Relaxed surfaces of AgAu (P4/mmm)

Miller indices refer to the conventional cell with roughly a = 2.9 Å, c = 4.1 Å. A slab's termination, or an adsorbate's site, needn't be the most stable one. Unless it was free, the lattice is the bulk crystal's, which may come from another functional.

A (101) slab (7 Ag and 7 Au atoms), relaxed in r2SCAN:
14
Lattice="2.8855 0 0 0 5.0718 0 0 0 28.638" pbc="T T F"
Ag 0 0.068 7.182
Au 1.443 2.617 7.216
Au 1.443 0.912 9.589
Ag 0 3.46 9.573
Ag 0 1.802 11.942
Au 1.443 4.332 11.949
Ag 0 0.147 14.319
Au 1.443 2.683 14.319
Au 1.443 1.034 16.689
Ag 0 3.564 16.696
Au 1.443 4.453 19.049
Ag 0 1.905 19.065
Au 1.443 2.748 21.422
Ag 0 0.226 21.456

A (100) slab (10 Ag and 10 Au atoms), relaxed in r2SCAN:
20
Lattice="2.8855 0 0 0 8.3419 0 0 0 28.8275" pbc="T T F"
Au 1.443 6.256 7.395
Ag 0 0.041 8.603
Ag 0 4.13 8.603
Au 1.443 2.085 9.944
Au 1.443 6.256 10.184
Ag 0 0.053 11.505
Ag 0 4.118 11.505
Au 1.443 2.085 12.979
Au 1.443 6.256 12.974
Ag 0 0 14.414
Ag 0 4.171 14.414
Au 1.443 6.256 15.848
Au 1.443 2.085 15.854
Ag 0 4.223 17.323
Ag 0 8.289 17.323
Au 1.443 2.085 18.644
Au 1.443 6.256 18.883
Ag 0 4.212 20.224
Ag 0 8.301 20.224
Au 1.443 2.085 21.433

A (201) slab (11 Ag and 11 Au atoms), relaxed in r2SCAN with the first 8 atoms held:
22
Lattice="2.8855 0 0 0 8.8269 0 0 0 28.7166" pbc="T T F"
Ag 0 2.055 11.972
Au 1.443 8.44 12.654
Ag 0 5.997 13.336
Au 1.443 3.555 14.017
Ag 0 1.112 14.699
Au 1.443 7.496 15.381
Ag 0 5.054 16.063
Au 1.443 2.611 16.744
Au 1.443 1.408 7.341
Ag 0 7.845 7.853
Au 1.443 5.516 8.551
Ag 0 3.101 9.127
Au 1.443 0.574 9.992
Ag 0 6.941 10.616
Au 1.443 4.473 11.282
Ag 0 0.194 17.464
Au 1.443 6.567 18.076
Ag 0 4.069 18.747
Au 1.443 1.572 19.6
Ag 0 8.007 20.205
Au 1.443 5.608 20.793
Ag 0 3.237 21.401

A (001) slab (4 Ag and 4 Au atoms), relaxed in r2SCAN with the first 4 atoms held:
8
Lattice="2.8855 0 0 0 2.8855 0 0 0 28.9984" pbc="T T F"
Ag 0 0 11.371
Au 1.443 1.443 13.456
Ag 0 0 15.542
Au 1.443 1.443 17.627
Ag 0 0 7.244
Au 1.443 1.443 9.282
Ag 0 0 19.718
Au 1.443 1.443 21.753
